Relaxed structures: R-3m Sr3P2O8(0001) on P4/nmm SmSF(001)

3 cells of Sr3P2O8(0001) on 5 of SmSF(001), with [1-210] along [110]; the film is strained by +1.9% and −1.9% in the plane and +0.3% along its normal. The learned potential PET-MAD placed the film on the substrate, for up to three pairs of terminations. DFT then relaxed up to 6 Å on each side of the interface, with the rest of the substrate held and the rest of the film rigid, and the same atoms of each slab alone.

The interface (30 F, 72 O, 18 P, 30 S, 30 Sm and 27 Sr atoms), relaxed in r2SCAN+rVV10:
207
Lattice="3.8662 3.8662 0 -11.5987 7.7325 0 0 0 53.76" pbc="T T F"
S -5.793 3.867 7.295
S -1.927 3.867 7.295
S 1.939 3.867 7.295
S -9.66 7.734 7.295
S -5.793 7.734 7.295
Sm 0.008 1.929 8.224
Sm -7.725 5.796 8.224
Sm -3.859 5.796 8.224
Sm 0.008 5.796 8.224
Sm -7.725 9.662 8.224
F -1.929 1.934 9.729
F -3.859 3.866 9.729
F 0.008 3.866 9.729
F -5.796 5.8 9.729
F -1.929 5.8 9.729
F -11.591 7.732 9.729
F -7.725 7.732 9.729
F -3.859 7.732 9.729
F -9.662 9.666 9.729
F -5.796 9.666 9.729
Sm -1.935 3.866 11.252
Sm 1.931 3.866 11.252
Sm -9.668 7.733 11.252
Sm -5.801 7.733 11.252
Sm -1.935 7.733 11.252
S 0 1.933 12.057
S -7.732 5.799 12.057
S -3.866 5.799 12.057
S 0 5.799 12.057
S -7.732 9.666 12.057
S -5.799 3.866 14.076
S -1.933 3.866 14.076
S 1.933 3.866 14.076
S -9.666 7.732 14.076
S -5.799 7.732 14.076
Sm 0 1.933 14.934
Sm -7.732 5.799 14.934
Sm -3.866 5.799 14.934
Sm 0 5.799 14.934
Sm -7.732 9.666 14.934
F 0 0 16.493
F -1.933 1.933 16.493
F 1.933 1.933 16.493
F -3.866 3.866 16.493
F 0 3.866 16.493
F -5.799 5.799 16.493
F -1.933 5.799 16.493
F -7.732 7.732 16.493
F -3.866 7.733 16.493
F -5.799 9.666 16.493
Sm -5.799 3.866 18.052
Sm -1.933 3.866 18.052
Sm 1.933 3.866 18.052
Sm -9.666 7.732 18.052
Sm -5.799 7.732 18.052
S 0 1.933 18.911
S -7.732 5.799 18.911
S -3.866 5.799 18.911
S 0 5.799 18.911
S -7.732 9.666 18.911
S -5.799 3.866 20.93
S -1.933 3.866 20.93
S 1.933 3.866 20.93
S -9.666 7.732 20.93
S -5.799 7.732 20.93
Sm 0.014 1.941 21.786
Sm -7.747 5.792 21.783
Sm -3.869 5.788 21.786
Sm 0.002 5.81 21.787
Sm -7.732 9.666 21.789
F 0.019 0.018 23.339
F -1.905 1.955 23.336
F -3.867 3.865 23.317
F 0.015 3.9 23.33
F -5.83 5.777 23.331
F -1.934 5.799 23.342
F -7.752 7.715 23.337
F -3.881 7.701 23.327
F -9.645 9.675 23.321
F -5.818 9.656 23.319
Sm 1.968 3.9 24.847
Sm -5.833 7.701 24.842
Sm -1.915 3.888 24.899
Sm -9.662 7.733 24.937
Sm -1.959 7.713 24.893
S 0.06 1.991 25.784
S -7.793 5.743 25.788
S -3.904 5.753 25.813
S 0.03 5.844 25.821
S -7.728 9.665 25.826
Sr -3.905 3.835 28.641
Sr 1.275 2.57 28.656
Sr -5.196 9.002 28.657
O -0.772 0.625 28.902
O -1.404 3.054 28.937
O -6.502 4.346 28.919
O -2.044 5.782 28.919
O -7.116 7.16 28.921
O -9.538 7.804 28.863
O 0.694 5.144 29.137
O -4.444 6.478 29.123
O -7.766 9.562 29.183
P -1.732 1.659 29.523
P -3 6.827 29.52
P -8.161 8.118 29.52
Sr -6.107 5.94 30.949
O 1.261 2.506 30.954
O -3.793 3.917 30.95
Sr -0.986 4.636 30.952
O -8.259 7.905 31.044
O -5.17 8.952 30.952
Sr -7.255 11.264 30.954
O -1.554 1.68 31.055
O -2.832 6.872 31.053
P 1.29 2.548 32.486
P -3.864 3.839 32.48
P -5.181 8.961 32.483
O -0.385 6.281 32.933
O 0.919 1.144 33.021
O 2.708 2.938 32.959
O 0.269 3.583 32.99
O -2.465 4.207 33.032
O -4.902 4.854 32.992
O -7.641 5.477 32.999
O -5.566 7.548 32.98
O -6.216 9.985 32.985
Sr -1.718 1.667 33.505
Sr -3.007 6.822 33.505
Sr -8.162 8.11 33.505
Sr -0.85 4.666 35.073
Sr -6.005 5.955 35.073
Sr -7.294 11.11 35.073
O -0.106 2.141 35.62
O -2.835 2.778 35.586
O 1.671 3.93 35.625
O -3.484 5.219 35.625
O -8.639 6.507 35.625
O -1.395 7.296 35.62
O -4.123 7.933 35.586
O -6.55 8.585 35.62
O -9.278 9.222 35.586
P 1.304 2.514 36.135
P -3.851 3.803 36.135
P -5.139 8.958 36.135
O -0.885 4.696 37.513
O -6.04 5.985 37.513
O -7.329 11.14 37.513
Sr -1.712 1.666 37.588
Sr -3.001 6.821 37.588
Sr -8.156 8.11 37.588
O 1.327 2.49 37.665
O -3.828 3.778 37.665
O -5.116 8.933 37.665
P -0.864 4.678 39.042
P -6.019 5.967 39.042
P -7.307 11.122 39.042
O -0.588 0.552 39.587
O -1.235 3.265 39.558
O -6.39 4.554 39.558
O 0.548 5.05 39.557
O -1.877 5.707 39.587
O -4.607 6.338 39.557
O -7.032 6.996 39.587
O -9.762 7.627 39.557
O -7.679 9.709 39.558
Sr 1.289 2.526 40.105
Sr -3.866 3.814 40.105
Sr -5.155 8.97 40.105
Sr -1.709 1.659 41.672
Sr -2.998 6.814 41.672
Sr -8.153 8.103 41.672
O 0.831 0.912 42.201
O 2.906 2.991 42.187
O 0.187 3.629 42.182
O -2.248 4.279 42.187
O -4.968 4.918 42.182
O -7.404 5.568 42.187
O -0.458 6.067 42.201
O -5.613 7.356 42.201
O -6.257 10.073 42.182
P -0.838 4.654 42.699
P -5.993 5.943 42.699
P -7.282 11.098 42.699
O -1.791 1.71 44.099
O -3.08 6.865 44.099
O -8.235 8.154 44.099
Sr 1.353 2.491 44.228
Sr -3.802 3.78 44.228
O -0.845 4.637 44.232
O -6 5.926 44.232
Sr -5.091 8.935 44.228
O -7.289 11.081 44.232
P -1.711 1.661 45.638
P -3 6.816 45.638
P -8.155 8.105 45.638
O -0.29 2.021 46.122
O -1.579 7.176 46.122
O -6.734 8.465 46.122
O -2.704 2.668 46.245
O 1.799 4.115 46.151
O -3.356 5.404 46.151
O -8.511 6.693 46.151
O -3.993 7.823 46.245
O -9.148 9.111 46.245
Sr -0.823 4.644 46.539
Sr -5.977 5.933 46.539
Sr -7.266 11.088 46.539

The strained slab of R-3m Sr3P2O8(0001) alone (72 O, 18 P and 27 Sr atoms), relaxed in r2SCAN+rVV10:
117
Lattice="3.8662 3.8662 0 -11.5987 7.7325 0 0 0 32" pbc="T T F"
Sr 1.267 2.555 7.05
Sr -3.892 3.841 7.05
Sr -5.182 8.994 7.05
O -0.74 0.644 7.334
O -2.027 5.801 7.334
O -7.181 7.091 7.333
O -1.342 3.073 7.429
O -6.501 4.361 7.429
O -7.789 9.517 7.434
O 0.723 5.191 7.46
O -4.433 6.476 7.461
O -9.587 7.766 7.456
P -1.717 1.665 7.944
P -3.007 6.82 7.945
P -8.162 8.108 7.944
O 1.286 2.556 9.353
O -3.866 3.847 9.353
Sr -0.914 4.701 9.365
Sr -6.071 5.989 9.365
O -5.157 9 9.353
Sr -7.355 11.149 9.365
O -1.635 1.616 9.482
O -2.923 6.772 9.483
O -8.083 8.054 9.483
P 1.278 2.541 10.888
P -3.876 3.83 10.888
P -5.166 8.984 10.888
O 0.901 1.127 11.384
O 2.688 2.92 11.399
O 0.249 3.564 11.402
O -2.468 4.208 11.401
O -4.906 4.852 11.402
O -7.624 5.496 11.401
O -0.388 6.281 11.382
O -5.545 7.569 11.382
O -6.196 10.006 11.402
Sr -1.72 1.669 11.917
Sr -3.008 6.824 11.917
Sr -8.163 8.113 11.917
Sr -0.851 4.668 13.484
Sr -6.006 5.957 13.484
Sr -7.295 11.112 13.484
O -0.108 2.143 14.031
O -2.836 2.78 13.998
O 1.67 3.932 14.036
O -3.485 5.221 14.036
O -8.64 6.51 14.036
O -1.396 7.298 14.031
O -4.125 7.935 13.998
O -6.551 8.587 14.031
O -9.28 9.224 13.998
P 1.303 2.516 14.547
P -3.852 3.805 14.547
P -5.141 8.96 14.547
O -0.886 4.698 15.924
O -6.042 5.987 15.924
O -7.33 11.142 15.924
Sr -1.714 1.669 16
Sr -3.002 6.824 16
Sr -8.157 8.112 16
O 1.326 2.492 16.076
O -3.829 3.781 16.076
O -5.118 8.936 16.076
P -0.865 4.681 17.454
P -6.02 5.969 17.454
P -7.309 11.124 17.454
O -0.589 0.554 17.998
O -1.236 3.268 17.97
O -6.391 4.556 17.97
O 0.547 5.052 17.968
O -1.878 5.71 17.998
O -4.608 6.341 17.968
O -7.033 6.998 17.998
O -9.763 7.629 17.968
O -7.68 9.711 17.97
Sr 1.288 2.528 18.516
Sr -3.868 3.817 18.516
Sr -5.156 8.972 18.516
Sr -1.711 1.661 20.084
Sr -2.999 6.816 20.084
Sr -8.154 8.105 20.084
O 0.829 0.914 20.613
O 2.905 2.993 20.599
O 0.185 3.631 20.593
O -2.25 4.282 20.599
O -4.97 4.92 20.593
O -7.405 5.57 20.599
O -0.459 6.069 20.613
O -5.614 7.358 20.613
O -6.258 10.075 20.593
P -0.84 4.656 21.111
P -5.995 5.945 21.111
P -7.283 11.1 21.111
O -1.792 1.712 22.51
O -3.081 6.867 22.51
O -8.236 8.156 22.51
Sr 1.352 2.493 22.64
Sr -3.804 3.782 22.64
O -0.846 4.639 22.644
O -6.001 5.928 22.644
Sr -5.092 8.937 22.64
O -7.29 11.083 22.644
P -1.713 1.664 24.05
P -3.001 6.819 24.05
P -8.156 8.107 24.05
O -0.292 2.024 24.534
O -1.58 7.179 24.534
O -6.735 8.467 24.534
O 1.798 4.117 24.562
O -3.357 5.406 24.562
O -8.512 6.695 24.562
O -2.705 2.67 24.657
O -3.994 7.825 24.657
O -9.149 9.114 24.657
Sr -0.824 4.646 24.951
Sr -5.979 5.935 24.951
Sr -7.268 11.09 24.951
